Relaxed surfaces of MnCdGeO4 (Pnma)

Miller indices refer to the conventional cell with roughly a = 11.0 Å, b = 6.4 Å, c = 5.1 Å. A slab's termination, or an adsorbate's site, needn't be the most stable one. Unless it was free, the lattice is the bulk crystal's, which may come from another functional.

A (100) slab (4 Cd, 4 Ge, 4 Mn and 16 O atoms), relaxed in r2SCAN+rVV10+U:
28
Lattice="5.1033 0 0 0 6.4196 0 0 0 24.798" pbc="T T F"
Cd 2.83 4.812 7.613
O 3.717 0.222 7.841
O 3.721 2.985 7.841
Ge 2.922 1.604 8.575
O 1.214 1.607 8.79
O 1.283 4.815 9.13
Mn 0.012 0.058 9.633
Mn 0.012 3.151 9.632
O 3.75 1.605 10.18
O 3.875 4.814 10.552
Ge 2.149 4.815 10.725
O 1.336 3.429 11.448
O 1.336 6.2 11.448
Cd 2.457 1.605 12.044
Cd 5.009 4.815 12.754
O 3.887 0.219 13.35
O 3.887 2.99 13.35
Ge 4.701 1.605 14.073
O 1.323 1.605 14.246
O 1.199 4.815 14.618
Mn 2.563 3.269 15.166
Mn 2.563 6.361 15.165
O 3.834 1.604 15.668
O 3.766 4.813 16.008
Ge 0.37 4.815 16.223
O 1.169 3.435 16.957
O 1.165 6.198 16.957
Cd 0.279 1.607 17.185

A (201) slab (12 Cd, 12 Ge, 12 Mn and 48 O atoms), relaxed in r2SCAN+rVV10+U with the first 34 atoms held:
84
Lattice="6.4196 0 0 0 15.0385 0 0 0 26.3431" pbc="T T F"
Cd 1.605 3.574 11.037
O 4.815 1.502 11.084
Mn 0 0 11.298
Mn 3.21 0 11.298
O 1.605 13.536 11.511
Cd 4.815 11.465 11.558
O 1.605 5.882 11.657
O 4.815 6.291 11.78
O 4.815 13.691 11.909
Ge 4.815 8.018 12.25
Ge 1.605 12.318 12.749
O 0.216 11.225 12.845
O 2.994 11.225 12.845
O 0.216 3.566 12.996
O 2.994 3.566 12.996
Cd 1.605 9.273 13.007
Mn 0 5.787 13.172
Mn 3.21 5.787 13.172
Cd 4.815 2.302 13.336
O 3.426 8.009 13.347
O 6.203 8.009 13.347
O 3.426 0.35 13.498
O 6.203 0.35 13.498
Ge 4.815 14.295 13.594
Ge 1.605 3.557 14.094
O 1.605 12.922 14.434
O 1.605 5.284 14.563
O 4.815 5.693 14.686
Cd 1.605 0.11 14.785
O 4.815 13.077 14.832
Mn 0 11.575 15.046
Mn 3.21 11.575 15.046
Cd 4.815 8.001 15.306
O 1.605 10.073 15.259
O 4.815 4.525 7.341
O 4.817 12.717 7.257
Mn 3.288 3.391 7.603
Mn 6.341 3.39 7.602
O 1.605 2.173 7.8
Cd 4.815 14.711 7.959
O 4.818 9.743 8.123
O 4.813 1.89 8.197
Ge 4.817 11.482 8.442
Ge 1.606 0.856 8.987
O 0.28 14.728 9.059
O 2.93 14.727 9.058
O 0.149 7.09 9.338
O 3.069 7.093 9.343
Cd 1.606 12.743 9.339
Cd 4.818 5.758 9.39
Mn 3.306 9.2 9.479
Mn 6.33 9.198 9.474
O 3.393 11.491 9.562
O 6.238 11.494 9.565
O 3.41 3.729 9.732
O 6.221 3.728 9.73
Ge 4.815 2.677 9.833
Ge 1.608 7.023 10.307
O 1.607 1.349 10.7
O 1.606 8.813 10.731
O 4.822 9.225 10.999
O 1.529 2.364 15.347
O 4.703 2.788 15.623
O 4.784 10.344 15.778
Ge 4.71 4.581 16.057
O 2.982 7.604 16.352
Ge 1.806 8.858 16.551
O 0.019 0.098 16.682
Cd 1.477 5.909 16.705
O 2.845 0.204 16.785
Mn 6.392 2.422 16.836
O 0.322 7.979 16.762
Mn 2.964 2.433 16.929
O 3.225 4.505 16.991
O 6.197 4.524 16.989
Cd 4.642 14.038 16.973
O 3.407 12.268 17.19
Ge 4.295 10.735 17.469
Ge 1.393 0.097 17.863
O 2.683 9.895 17.866
O 1.374 1.819 18.25
Cd 1.336 11.779 18.257
O 5.72 10.98 18.382
O 1.258 13.793 18.911

A (121) slab (16 Cd, 16 Ge, 16 Mn and 64 O atoms), relaxed in r2SCAN+rVV10+U:
112
Lattice="12.0576 0 0 4.3198 11.374 0 0 0 24.9544" pbc="T T F"
O 6.02 3.603 7.328
O 14.241 11.209 7.551
O 6.549 0.716 7.685
O 0.76 0.97 7.702
O 14.868 7.624 7.984
O 8.992 8.213 8.105
Cd 10.336 10.057 8.089
O 11.888 8.62 8.201
Ge 5.9 2.218 8.349
Cd 7.691 4.526 8.292
Ge 11.344 0.416 8.389
Mn 8.515 1.049 8.487
Ge 14.218 6.12 8.469
Mn 10.765 7.082 8.513
Mn 4.805 7.161 8.541
O 6.037 8.878 8.457
Mn 2.452 1.366 8.582
O 3.556 5.181 8.737
O 12.593 5.675 8.75
Ge 7.495 8.042 8.946
Cd 13.76 9.39 8.917
O 9.726 5.077 8.96
O 6.771 6.377 8.976
O 10.52 1.821 9.234
O 4.358 1.935 9.203
Cd 11.72 3.603 9.254
O 7.311 2.563 9.467
O 15.713 10.661 9.786
O 1.616 2.849 9.956
O 9.932 10.451 10.269
O 12.813 11.208 10.259
O 2.324 0.277 10.44
Cd 5.506 9.701 10.541
Cd 3.621 3.915 10.562
Ge 9.795 5.415 10.709
O 10.495 7.047 10.691
O 4.613 7.446 10.706
O 7.528 8.271 10.724
O 13.78 8.124 10.942
Mn 4.356 0.634 11.091
Mn 10.354 0.649 11.095
Mn 6.483 6.435 11.178
Mn 12.457 6.434 11.232
Ge 11.362 10.972 11.172
Ge 1.665 1.693 11.31
O 11.231 4.561 11.294
O 5.49 4.421 11.633
O 8.308 5.198 11.579
O 2.423 5.614 11.598
Ge 3.124 7.266 11.58
Cd 7.366 2.979 11.668
Cd 9.425 8.717 11.778
O 6.316 1.032 11.966
O 12.216 1.425 12.115
O 3.133 2.2 12.156
O 9.297 2.158 12.404
O 11.4 9.865 12.55
O 5.507 9.823 12.799
O 8.481 10.598 12.839
O 14.381 10.991 12.988
Cd 11.272 3.306 13.176
O 3.15 7.602 13.321
Cd 13.332 9.044 13.286
Ge 5.515 4.757 13.375
O 6.216 6.409 13.356
O 12.389 6.825 13.375
Ge 6.975 10.33 13.645
Mn 8.24 5.589 13.722
O 9.466 7.462 13.661
Ge 9.336 1.051 13.783
Mn 2.157 5.588 13.777
Mn 6.024 0 13.86
Mn 12.022 0.015 13.864
O 6.917 3.899 14.013
O 13.169 3.752 14.23
O 4.027 4.577 14.248
Ge 10.903 6.608 14.245
O 10.202 4.976 14.263
Cd 3.134 2.322 14.413
Cd 5.018 8.108 14.392
O 1.996 0.372 14.514
O 7.884 0.815 14.696
O 10.765 1.572 14.685
O 7.024 9.174 14.999
O 4.984 1.362 15.168
O 13.386 9.46 15.488
Cd 8.978 8.42 15.7
O 10.177 10.202 15.721
O 4.282 10.088 15.752
Cd 6.938 2.633 16.037
Ge 13.203 3.981 16.008
O 13.926 5.646 15.979
O 10.971 6.946 15.995
O 8.104 6.348 16.204
O 5.083 6.842 16.218
Mn 3.835 4.862 16.413
Mn 9.933 4.941 16.441
Mn 6.187 10.657 16.373
O 2.603 3.145 16.498
Ge 6.479 5.903 16.485
Mn 12.182 10.974 16.467
Ge 5.034 0.233 16.565
Ge 14.797 9.805 16.606
Cd 13.006 7.497 16.662
O 8.809 3.403 16.753
O 11.706 3.81 16.85
Cd 10.361 1.966 16.865
O 5.829 4.399 16.97
O 7.879 11.053 17.253
O 14.148 11.307 17.269
O 6.456 0.814 17.404
O 14.677 8.42 17.627
